Relaxed structures from a DFT study of Al(CH3CH(CH2)CH3)3 adsorbed on Al-terminated θ-CuAl2(001) precovered with 21.9 Cu per nm²

They can include metastable forms and reference structures, such as a clean host or a free molecule. Learned potentials proposed many of the starting structures, and made any amorphous part.

A slab (Al80Cu70), relaxed in rev-vdW-DF2 with the first 60 atoms held:
150
Lattice="13.5152 0 0 0 13.5152 0 0 0 25" pbc="T T F"
Al 2.275 0.068 6
Al 5.474 0.428 6
Al 13.447 2.275 6
Al 3.131 2.635 6
Al 7.681 2.771 6
Al 10.88 3.131 6
Al 5.338 4.978 6
Al 8.537 5.338 6
Al 13.087 5.474 6
Al 2.771 5.834 6
Al 10.744 7.681 6
Al 0.428 8.041 6
Al 4.978 8.177 6
Al 8.177 8.537 6
Al 2.635 10.384 6
Al 5.834 10.744 6
Al 10.384 10.88 6
Al 0.068 11.24 6
Al 8.041 13.087 6
Al 11.24 13.447 6
Cu 0 0 7.218
Cu 9.461 1.352 7.218
Cu 5.406 2.703 7.218
Cu 1.352 4.055 7.218
Cu 10.812 5.406 7.218
Cu 6.758 6.758 7.218
Cu 2.703 8.109 7.218
Cu 12.164 9.461 7.218
Cu 8.109 10.812 7.218
Cu 4.055 12.164 7.218
Al 3.987 0.924 8.435
Al 7.186 1.284 8.435
Al 11.736 1.419 8.435
Al 1.419 1.779 8.435
Al 9.393 3.627 8.435
Al 12.591 3.987 8.435
Al 3.627 4.122 8.435
Al 6.826 4.482 8.435
Al 1.284 6.33 8.435
Al 4.482 6.69 8.435
Al 9.033 6.826 8.435
Al 12.232 7.186 8.435
Al 6.69 9.033 8.435
Al 9.889 9.393 8.435
Al 0.924 9.529 8.435
Al 4.122 9.889 8.435
Al 12.096 11.736 8.435
Al 1.779 12.096 8.435
Al 6.33 12.232 8.435
Al 9.529 12.591 8.435
Cu 0 0 9.653
Cu 9.461 1.352 9.653
Cu 5.406 2.703 9.653
Cu 1.352 4.055 9.653
Cu 10.812 5.406 9.653
Cu 6.758 6.758 9.653
Cu 2.703 8.109 9.653
Cu 12.164 9.461 9.653
Cu 8.109 10.812 9.653
Cu 4.055 12.164 9.653
Al 11.225 13.401 10.632
Al 2.242 0.014 10.685
Al 2.773 5.846 10.68
Al 0.442 8.065 10.72
Al 4.964 8.141 10.684
Al 5.831 10.81 10.732
Al 5.482 0.466 10.843
Al 3.21 2.713 10.767
Al 7.693 2.723 10.759
Al 5.504 4.96 10.813
Al 13.088 5.355 10.768
Al 8.593 5.492 10.823
Al 2.575 10.43 10.806
Al 13.484 2.26 10.905
Al 10.839 3.162 10.905
Al 10.772 7.673 10.933
Al 8.167 8.536 10.934
Al 10.354 10.812 10.911
Al 13.513 11.232 10.895
Al 8.03 13.051 10.873
Cu 2.69 8.175 12.087
Cu 4.027 12.222 12.118
Cu 9.384 1.252 12.21
Cu 5.449 2.805 12.249
Cu 1.475 3.937 12.214
Cu 10.816 5.467 12.249
Cu 12.159 9.392 12.241
Cu 7.99 10.747 12.23
Cu 0.064 13.44 12.235
Cu 6.706 6.84 12.276
Cu 3.914 5.115 12.647
Cu 13.046 6.888 12.615
Cu 5.621 9.33 12.647
Cu 2.632 1.288 12.653
Cu 7.784 4.166 12.705
Cu 10.973 12.572 12.857
Al 11.732 1.504 12.951
Al 4.857 0.633 13.538
Al 12.79 4.546 13.549
Al 1.824 6.169 13.475
Al 3.327 10.157 13.481
Al 0.736 8.858 13.605
Al 10.086 10.128 13.597
Al 7.414 1.865 13.666
Al 8.777 6.254 13.67
Al 4.527 7.395 13.703
Al 12.988 11.31 13.743
Al 6.009 11.556 13.659
Al 2.006 12.636 13.666
Al 8.559 12.745 13.725
Al 0.709 2.063 13.812
Al 10.054 3.539 13.78
Al 7.557 8.784 13.929
Al 3.416 3.201 14.003
Al 5.884 4.958 14.04
Al 11.24 7.572 13.984
Cu 12.747 0.128 14.908
Cu 10.138 0.988 14.866
Cu 0.108 6.67 15.099
Cu 12.224 2.593 15.153
Cu 7.85 4.022 15.248
Cu 2.587 8.128 15.196
Cu 4.989 9.534 15.155
Cu 1.665 10.634 15.194
Cu 10.749 12.033 15.234
Cu 4.022 12.055 15.212
Cu 6.443 13.509 15.216
Cu 3.166 1.02 15.285
Cu 1.122 4.286 15.27
Cu 3.409 5.547 15.256
Cu 5.541 2.383 15.403
Cu 9.313 8.013 15.466
Cu 7.346 6.382 15.845
Cu 11.218 9.662 15.842
Cu 8.832 10.43 15.796
Cu 12.087 4.877 15.96
Cu 9.747 5.617 15.954
Cu 0.039 8.94 16.018
Cu 1.426 12.967 16.032
Cu 8.018 1.728 16.072
Cu 5.041 7.214 16.095
Cu 6.531 11.236 16.094
Cu 1.029 1.914 16.187
Cu 10.053 3.196 16.185
Cu 12.988 11.402 16.178
Cu 8.593 12.838 16.191
Cu 7.022 8.784 16.334
Cu 3.267 3.293 16.371
Cu 5.485 4.692 16.377
Cu 11.602 7.285 16.381

A slab (Al80Cu70), relaxed in rev-vdW-DF2 with the first 60 atoms held:
150
Lattice="13.5152 0 0 0 13.5152 0 0 0 25" pbc="T T F"
Al 2.275 0.068 6
Al 5.474 0.428 6
Al 13.447 2.275 6
Al 3.131 2.635 6
Al 7.681 2.771 6
Al 10.88 3.131 6
Al 5.338 4.978 6
Al 8.537 5.338 6
Al 13.087 5.474 6
Al 2.771 5.834 6
Al 10.744 7.681 6
Al 0.428 8.041 6
Al 4.978 8.177 6
Al 8.177 8.537 6
Al 2.635 10.384 6
Al 5.834 10.744 6
Al 10.384 10.88 6
Al 0.068 11.24 6
Al 8.041 13.087 6
Al 11.24 13.447 6
Cu 0 0 7.218
Cu 9.461 1.352 7.218
Cu 5.406 2.703 7.218
Cu 1.352 4.055 7.218
Cu 10.812 5.406 7.218
Cu 6.758 6.758 7.218
Cu 2.703 8.109 7.218
Cu 12.164 9.461 7.218
Cu 8.109 10.812 7.218
Cu 4.055 12.164 7.218
Al 3.987 0.924 8.435
Al 7.186 1.284 8.435
Al 11.736 1.419 8.435
Al 1.419 1.779 8.435
Al 9.393 3.627 8.435
Al 12.591 3.987 8.435
Al 3.627 4.122 8.435
Al 6.826 4.482 8.435
Al 1.284 6.33 8.435
Al 4.482 6.69 8.435
Al 9.033 6.826 8.435
Al 12.232 7.186 8.435
Al 6.69 9.033 8.435
Al 9.889 9.393 8.435
Al 0.924 9.529 8.435
Al 4.122 9.889 8.435
Al 12.096 11.736 8.435
Al 1.779 12.096 8.435
Al 6.33 12.232 8.435
Al 9.529 12.591 8.435
Cu 0 0 9.653
Cu 9.461 1.352 9.653
Cu 5.406 2.703 9.653
Cu 1.352 4.055 9.653
Cu 10.812 5.406 9.653
Cu 6.758 6.758 9.653
Cu 2.703 8.109 9.653
Cu 12.164 9.461 9.653
Cu 8.109 10.812 9.653
Cu 4.055 12.164 9.653
Al 5.478 0.48 10.733
Al 7.688 2.8 10.702
Al 13.092 5.406 10.73
Al 2.723 5.871 10.697
Al 8.101 13.078 10.659
Al 11.241 13.497 10.745
Al 2.268 0.071 10.793
Al 13.416 2.244 10.82
Al 5.354 5.008 10.772
Al 8.586 5.445 10.752
Al 0.466 8.106 10.776
Al 2.702 10.354 10.824
Al 10.339 10.8 10.774
Al 10.852 3.122 10.91
Al 4.986 8.162 10.89
Al 8.191 8.538 10.934
Al 5.828 10.751 10.853
Al 0.029 11.224 10.933
Al 3.181 2.67 10.968
Al 10.776 7.656 10.959
Cu 2.713 8.097 12.121
Cu 4.176 12.273 12.142
Cu 9.334 1.426 12.195
Cu 5.489 2.86 12.161
Cu 1.294 3.941 12.156
Cu 10.797 5.371 12.171
Cu 6.723 6.693 12.21
Cu 12.146 9.424 12.236
Cu 8.027 10.871 12.194
Cu 0.033 13.423 12.24
Cu 3.686 4.806 12.618
Cu 12.852 6.917 12.571
Cu 11.389 11.99 12.629
Cu 7.83 4.202 12.712
Cu 6.918 13.413 12.675
Cu 4.428 9.797 12.907
Al 1.934 11.585 13.053
Cu 2.395 0.508 13.252
Al 1.692 6.121 13.406
Al 4.802 0.842 13.499
Al 11.433 0.855 13.486
Al 12.712 4.594 13.541
Al 8.898 6.36 13.463
Al 0.758 8.781 13.529
Al 7.092 8.834 13.499
Al 10.042 10.021 13.487
Al 0.416 2.004 13.562
Al 4.564 7.264 13.607
Al 9.056 12.813 13.647
Al 10.082 3.437 13.748
Al 7.405 2.031 13.836
Al 6.1 11.411 13.833
Al 5.707 4.691 13.916
Al 3.014 2.906 14.001
Al 11.233 7.644 14.123
Al 13.028 11.136 14.131
Cu 3.826 12.041 14.724
Cu 6.992 6.64 15.049
Cu 3.371 5.444 15.106
Cu 13.508 6.658 15.08
Cu 8.344 10.656 15.121
Cu 12.172 2.699 15.159
Cu 1.019 4.223 15.214
Cu 2.44 7.878 15.16
Cu 9.032 8.255 15.155
Cu 1.821 10.349 15.214
Cu 10.836 12.178 15.173
Cu 6.224 0.116 15.325
Cu 7.743 4.164 15.271
Cu 1.456 12.809 15.359
Cu 12.758 0.313 15.587
Cu 3.608 0.878 15.64
Cu 5.574 2.524 15.585
Al 4.252 9.713 15.622
Cu 10.255 1.046 15.693
Cu 1.316 1.782 15.811
Cu 11.798 5.038 15.849
Cu 13.296 9.021 15.845
Cu 10.956 9.804 15.847
Cu 9.474 5.894 15.865
Cu 6.633 8.969 15.938
Cu 4.772 7.306 16.053
Cu 8.434 12.89 16.076
Cu 7.96 1.829 16.21
Cu 9.919 3.444 16.2
Cu 6.159 11.37 16.23
Cu 3.327 3.321 16.349
Cu 5.476 4.897 16.311
Cu 12.932 11.47 16.432
Cu 11.445 7.408 16.467

A slab (Al80Cu70), relaxed in rev-vdW-DF2 with the first 60 atoms held:
150
Lattice="13.5152 0 0 0 13.5152 0 0 0 25" pbc="T T F"
Al 2.275 0.068 6
Al 5.474 0.428 6
Al 13.447 2.275 6
Al 3.131 2.635 6
Al 7.681 2.771 6
Al 10.88 3.131 6
Al 5.338 4.978 6
Al 8.537 5.338 6
Al 13.087 5.474 6
Al 2.771 5.834 6
Al 10.744 7.681 6
Al 0.428 8.041 6
Al 4.978 8.177 6
Al 8.177 8.537 6
Al 2.635 10.384 6
Al 5.834 10.744 6
Al 10.384 10.88 6
Al 0.068 11.24 6
Al 8.041 13.087 6
Al 11.24 13.447 6
Cu 0 0 7.218
Cu 9.461 1.352 7.218
Cu 5.406 2.703 7.218
Cu 1.352 4.055 7.218
Cu 10.812 5.406 7.218
Cu 6.758 6.758 7.218
Cu 2.703 8.109 7.218
Cu 12.164 9.461 7.218
Cu 8.109 10.812 7.218
Cu 4.055 12.164 7.218
Al 3.987 0.924 8.435
Al 7.186 1.284 8.435
Al 11.736 1.419 8.435
Al 1.419 1.779 8.435
Al 9.393 3.627 8.435
Al 12.591 3.987 8.435
Al 3.627 4.122 8.435
Al 6.826 4.482 8.435
Al 1.284 6.33 8.435
Al 4.482 6.69 8.435
Al 9.033 6.826 8.435
Al 12.232 7.186 8.435
Al 6.69 9.033 8.435
Al 9.889 9.393 8.435
Al 0.924 9.529 8.435
Al 4.122 9.889 8.435
Al 12.096 11.736 8.435
Al 1.779 12.096 8.435
Al 6.33 12.232 8.435
Al 9.529 12.591 8.435
Cu 0 0 9.653
Cu 9.461 1.352 9.653
Cu 5.406 2.703 9.653
Cu 1.352 4.055 9.653
Cu 10.812 5.406 9.653
Cu 6.758 6.758 9.653
Cu 2.703 8.109 9.653
Cu 12.164 9.461 9.653
Cu 8.109 10.812 9.653
Cu 4.055 12.164 9.653
Al 7.668 2.732 10.71
Al 13.085 5.445 10.742
Al 2.722 5.81 10.691
Al 8.046 13.128 10.706
Al 11.236 13.498 10.736
Al 3.124 2.655 10.773
Al 5.391 4.94 10.798
Al 8.556 5.393 10.796
Al 0.481 8.155 10.76
Al 8.205 8.492 10.819
Al 5.84 10.761 10.812
Al 10.337 10.781 10.777
Al 2.253 13.492 10.833
Al 5.375 0.5 10.903
Al 13.432 2.205 10.9
Al 10.928 3.183 10.877
Al 10.814 7.697 10.924
Al 4.977 8.17 10.864
Al 0.041 11.224 10.911
Al 2.666 10.392 10.965
Cu 9.52 1.505 12.145
Cu 1.268 3.952 12.136
Cu 2.744 8.089 12.108
Cu 8.054 10.701 12.141
Cu 10.766 5.505 12.203
Cu 6.67 6.73 12.175
Cu 4.165 12.164 12.174
Cu 0.08 13.397 12.233
Cu 5.434 2.781 12.272
Cu 12.19 9.474 12.273
Cu 4.11 6.027 12.623
Cu 12.934 7.018 12.595
Cu 11.434 11.959 12.579
Cu 3.359 1.195 12.722
Cu 7.772 4.009 12.728
Cu 6.694 12.76 12.665
Al 1.723 6.168 13.406
Al 9.114 12.781 13.359
Al 11.635 0.838 13.461
Al 12.717 4.627 13.479
Al 7.498 8.659 13.491
Al 0.834 8.966 13.538
Cu 3.239 10.142 13.455
Al 7.427 1.661 13.594
Al 0.859 1.868 13.632
Al 3.308 3.604 13.61
Al 8.727 6.172 13.606
Al 10.103 10.044 13.584
Al 2.183 12.584 13.64
Al 10.112 3.479 13.681
Al 5.695 10.713 13.695
Al 4.737 8.059 13.832
Al 5.814 5.003 13.913
Al 13.207 11.424 14.048
Al 11.117 7.496 14.053
Al 5.026 0.028 14.195
Cu 8.121 10.857 14.831
Cu 5.363 2.62 14.894
Cu 9.742 1.143 15.04
Cu 12.2 2.72 15.048
Cu 1.117 4.232 14.979
Cu 3.409 5.68 15.132
Cu 0.034 6.727 15.068
Cu 10.756 12.161 15.063
Cu 3.023 1.157 15.194
Cu 7.8 4.324 15.227
Cu 7.511 13.267 15.234
Cu 2.386 8.055 15.261
Cu 9.104 8.335 15.301
Cu 1.69 10.646 15.371
Cu 7.11 6.747 15.547
Cu 6.442 9.181 15.674
Cu 12.35 0.395 15.841
Cu 11.86 5.041 15.807
Cu 13.385 9.054 15.888
Cu 11.039 9.814 15.875
Cu 3.517 12.328 15.946
Cu 1.133 13.063 15.884
Cu 9.573 5.937 15.962
Al 4.039 9.851 16.045
Cu 5.884 11.622 16.008
Cu 0.891 2.006 16.086
Cu 7.569 2.064 16.072
Cu 3.262 3.406 16.104
Cu 9.898 3.417 16.113
Cu 4.768 7.388 16.19
Cu 5.463 4.849 16.272
Cu 5.408 0.625 16.427
Cu 11.515 7.447 16.41
Cu 12.812 11.466 16.398

A slab (Al80Cu70), relaxed in rev-vdW-DF2 with the first 60 atoms held:
150
Lattice="13.5152 0 0 0 13.5152 0 0 0 25" pbc="T T F"
Al 2.275 0.068 6
Al 5.474 0.428 6
Al 13.447 2.275 6
Al 3.131 2.635 6
Al 7.681 2.771 6
Al 10.88 3.131 6
Al 5.338 4.978 6
Al 8.537 5.338 6
Al 13.087 5.474 6
Al 2.771 5.834 6
Al 10.744 7.681 6
Al 0.428 8.041 6
Al 4.978 8.177 6
Al 8.177 8.537 6
Al 2.635 10.384 6
Al 5.834 10.744 6
Al 10.384 10.88 6
Al 0.068 11.24 6
Al 8.041 13.087 6
Al 11.24 13.447 6
Cu 0 0 7.218
Cu 9.461 1.352 7.218
Cu 5.406 2.703 7.218
Cu 1.352 4.055 7.218
Cu 10.812 5.406 7.218
Cu 6.758 6.758 7.218
Cu 2.703 8.109 7.218
Cu 12.164 9.461 7.218
Cu 8.109 10.812 7.218
Cu 4.055 12.164 7.218
Al 3.987 0.924 8.435
Al 7.186 1.284 8.435
Al 11.736 1.419 8.435
Al 1.419 1.779 8.435
Al 9.393 3.627 8.435
Al 12.591 3.987 8.435
Al 3.627 4.122 8.435
Al 6.826 4.482 8.435
Al 1.284 6.33 8.435
Al 4.482 6.69 8.435
Al 9.033 6.826 8.435
Al 12.232 7.186 8.435
Al 6.69 9.033 8.435
Al 9.889 9.393 8.435
Al 0.924 9.529 8.435
Al 4.122 9.889 8.435
Al 12.096 11.736 8.435
Al 1.779 12.096 8.435
Al 6.33 12.232 8.435
Al 9.529 12.591 8.435
Cu 0 0 9.653
Cu 9.461 1.352 9.653
Cu 5.406 2.703 9.653
Cu 1.352 4.055 9.653
Cu 10.812 5.406 9.653
Cu 6.758 6.758 9.653
Cu 2.703 8.109 9.653
Cu 12.164 9.461 9.653
Cu 8.109 10.812 9.653
Cu 4.055 12.164 9.653
Al 7.659 2.805 10.624
Al 13.091 5.447 10.743
Al 11.197 13.425 10.699
Al 2.296 0.112 10.765
Al 3.174 2.768 10.847
Al 5.39 5.007 10.826
Al 2.759 5.846 10.761
Al 0.471 8.108 10.766
Al 5 8.21 10.805
Al 8.126 8.543 10.765
Al 0.038 11.242 10.833
Al 7.992 13.091 10.819
Al 5.375 0.478 10.892
Al 13.459 2.274 10.888
Al 10.918 3.17 10.889
Al 8.54 5.37 10.892
Al 2.648 10.415 10.891
Al 5.851 10.839 10.909
Al 10.424 10.806 10.853
Al 10.773 7.719 10.974
Cu 2.76 8.096 12.04
Cu 9.385 1.528 12.096
Cu 1.309 4.019 12.105
Cu 8.228 10.823 12.074
Cu 0.091 13.48 12.097
Cu 5.446 2.823 12.18
Cu 10.784 5.465 12.172
Cu 6.761 6.773 12.178
Cu 4.11 12.197 12.174
Cu 12.278 9.502 12.258
Cu 12.88 6.997 12.635
Cu 3.513 1.183 12.705
Cu 3.739 4.632 12.693
Cu 11.604 12.057 12.743
Cu 6.278 9.158 12.757
Al 7.031 1.033 12.937
Cu 7.855 3.516 12.89
Al 11.635 1.308 13.012
Cu 8.692 8.405 13.143
Al 12.764 4.538 13.433
Cu 2.832 10.338 13.397
Al 9.29 12.805 13.401
Al 1.798 6.03 13.473
Al 4.505 7.271 13.509
Al 2.138 12.829 13.537
Al 1.114 2.035 13.59
Al 1.048 8.58 13.646
Al 8.574 5.925 13.7
Al 10.204 3.602 13.794
Al 5.965 4.928 13.817
Al 0.174 11.147 13.768
Al 10.311 10.185 13.873
Al 10.898 7.326 13.975
Al 5.402 11.008 14.124
Cu 7.807 10.566 14.396
Al 4.888 0.036 14.519
Cu 13.157 0.131 14.511
Al 4.17 2.797 14.474
Cu 8.821 1.532 14.626
Cu 12.496 9.164 14.844
Cu 7.251 12.948 14.877
Cu 12.313 2.582 14.978
Cu 13.454 6.601 15.039
Cu 3.405 5.158 15.138
Cu 6.412 1.962 15.193
Cu 7.953 3.874 15.327
Cu 0.926 4.197 15.251
Al 6.586 8.541 15.268
Cu 10.886 0.462 15.393
Cu 2.774 0.819 15.368
Cu 11.971 11.639 15.47
Cu 3.421 11.724 15.504
Cu 9.025 7.837 15.604
Cu 1.512 9.977 15.634
Cu 2.3 7.366 15.654
Cu 9.5 11.89 15.701
Al 3.898 9.269 15.795
Cu 11.999 4.821 15.89
Cu 7.173 6.132 15.885
Cu 4.837 6.941 15.948
Cu 1.101 12.421 15.919
Cu 9.685 5.499 15.959
Cu 0.736 1.739 16.122
Cu 5.491 4.227 16.107
Cu 10.175 2.991 16.153
Cu 10.628 9.668 16.324
Cu 2.811 3.119 16.421
Cu 11.424 7.275 16.368
Cu 8.243 9.906 16.638
Cu 0.196 8.268 16.758

A slab (Al81C12Cu70H27), relaxed in rev-vdW-DF2 with the first 60 atoms held:
190
Lattice="13.5152 0 0 0 13.5152 0 0 0 27.5" pbc="T T F"
Al 2.275 0.068 6
Al 5.474 0.428 6
Al 13.447 2.275 6
Al 3.131 2.635 6
Al 7.681 2.771 6
Al 10.88 3.131 6
Al 5.338 4.978 6
Al 8.537 5.338 6
Al 13.087 5.474 6
Al 2.771 5.834 6
Al 10.744 7.681 6
Al 0.428 8.041 6
Al 4.978 8.177 6
Al 8.177 8.537 6
Al 2.635 10.384 6
Al 5.834 10.744 6
Al 10.384 10.88 6
Al 0.068 11.24 6
Al 8.041 13.087 6
Al 11.24 13.447 6
Cu 0 0 7.218
Cu 9.461 1.352 7.218
Cu 5.406 2.703 7.218
Cu 1.352 4.055 7.218
Cu 10.812 5.406 7.218
Cu 6.758 6.758 7.218
Cu 2.703 8.109 7.218
Cu 12.164 9.461 7.218
Cu 8.109 10.812 7.218
Cu 4.055 12.164 7.218
Al 3.987 0.924 8.435
Al 7.186 1.284 8.435
Al 11.736 1.419 8.435
Al 1.419 1.779 8.435
Al 9.393 3.627 8.435
Al 12.591 3.987 8.435
Al 3.627 4.122 8.435
Al 6.826 4.482 8.435
Al 1.284 6.33 8.435
Al 4.482 6.69 8.435
Al 9.033 6.826 8.435
Al 12.232 7.186 8.435
Al 6.69 9.033 8.435
Al 9.889 9.393 8.435
Al 0.924 9.529 8.435
Al 4.122 9.889 8.435
Al 12.096 11.736 8.435
Al 1.779 12.096 8.435
Al 6.33 12.232 8.435
Al 9.529 12.591 8.435
Cu 0 0 9.653
Cu 9.461 1.352 9.653
Cu 5.406 2.703 9.653
Cu 1.352 4.055 9.653
Cu 10.812 5.406 9.653
Cu 6.758 6.758 9.653
Cu 2.703 8.109 9.653
Cu 12.164 9.461 9.653
Cu 8.109 10.812 9.653
Cu 4.055 12.164 9.653
Al 3.128 2.606 10.587
Al 2.763 5.824 10.73
Al 0.477 8.059 10.728
Al 4.976 8.156 10.654
Al 5.855 10.787 10.731
Al 11.229 13.444 10.662
Al 5.488 0.406 10.82
Al 7.623 2.703 10.776
Al 5.352 4.971 10.754
Al 13.092 5.355 10.777
Al 8.533 5.453 10.788
Al 2.612 10.375 10.848
Al 2.231 13.493 10.786
Al 13.433 2.26 10.887
Al 10.749 3.179 10.948
Al 10.79 7.666 10.934
Al 8.199 8.529 10.899
Al 10.378 10.859 10.891
Al 0.046 11.226 10.875
Al 8.05 13.062 10.871
Cu 4.087 12.114 12.118
Cu 9.385 1.275 12.218
Cu 5.261 2.642 12.165
Cu 1.488 3.846 12.198
Cu 10.832 5.444 12.233
Cu 2.895 8.136 12.189
Cu 12.158 9.443 12.21
Cu 8.023 10.796 12.205
Cu 0.002 13.449 12.229
Cu 6.626 6.903 12.253
Cu 2.766 1.528 12.64
Cu 8.658 3.862 12.616
Cu 12.942 6.94 12.58
Cu 5.506 9.331 12.687
Cu 4.159 5.79 12.771
Cu 10.975 12.691 12.918
Al 11.751 1.629 13.002
Al 6.306 4.628 13.416
Al 1.749 6.143 13.352
Al 4.841 0.546 13.523
Al 12.898 4.555 13.509
Al 8.844 6.255 13.548
Al 0.764 8.914 13.478
Al 7.393 1.89 13.587
Al 3.366 10.19 13.583
Al 10.114 10.223 13.581
Al 2.068 12.752 13.572
Al 7.641 8.808 13.732
Al 12.998 11.352 13.723
Al 8.554 12.808 13.744
Al 6.044 11.502 13.753
Al 0.814 1.988 13.932
Al 3.472 3.608 13.972
Al 11.257 7.716 14.04
Al 10.394 3.804 14.219
Al 4.945 7.562 14.358
Cu 12.682 0.142 14.87
Cu 10.187 1.065 14.963
Cu 5.534 2.489 15.129
Cu 0.115 6.724 15.054
Cu 2.462 8.241 15.129
Cu 6.434 0.053 15.21
Cu 3.134 1.26 15.164
Cu 7.905 4.08 15.163
Cu 1.645 10.745 15.181
Cu 12.324 2.614 15.261
Cu 1.086 4.357 15.297
Cu 3.144 5.857 15.32
Cu 7.184 6.534 15.347
Cu 10.673 12.07 15.269
Cu 3.979 12.226 15.26
Cu 9.233 8.069 15.422
Cu 5.355 4.912 15.656
Cu 4.462 9.724 15.741
Cu 8.652 10.481 15.671
Cu 13.427 9.037 15.834
Cu 12.05 4.947 15.922
Cu 11.085 9.73 15.903
Cu 1.401 13.114 15.907
Cu 8.013 1.78 16.017
Cu 9.675 5.685 15.952
Cu 6.739 8.865 16.033
Cu 6.366 11.317 16.189
Cu 12.942 11.479 16.158
Cu 8.54 12.877 16.224
Cu 1.079 2.069 16.313
Cu 10.017 3.203 16.437
Cu 3.316 3.524 16.385
Cu 11.553 7.328 16.386
Cu 4.844 7.215 16.711
H 0.992 7.847 17.509
Al 3.388 5.608 17.888
H 3.984 2.707 18.018
H 7.118 6.939 18.048
H 6.585 4.49 18.101
H 0.811 3.395 18.342
H 1.501 1.712 18.363
H 3.031 8.868 18.389
C 3.626 3.619 18.573
H 0.967 5.583 18.575
C 1.181 7.724 18.603
C 1.761 6.319 18.81
C 5.081 6.779 18.773
C 6.595 6.518 18.932
H 12.629 7.105 18.944
H 1.642 9.831 18.921
C 1.288 2.625 18.972
H 8.039 4.892 19.029
C 6.947 5.034 18.99
H 4.859 7.838 19
C 2.128 8.847 19.02
H 4.563 3.877 19.103
H 12.898 8.862 19.13
C 13.342 7.868 19.305
C 2.587 3.128 19.605
H 4.564 6.262 19.617
H 0.552 2.314 19.73
H 3.474 1.155 19.874
H 6.516 4.562 19.89
H 1.962 6.192 19.896
H 6.947 8.336 20.093
H 2.444 8.727 20.071
C 7.14 7.254 20.161
H 2.319 3.977 20.259
H 8.227 7.108 20.259
H 13.45 7.728 20.395
C 3.195 2.028 20.487
H 4.103 2.383 20.997
H 6.66 6.881 21.081
H 2.483 1.69 21.256
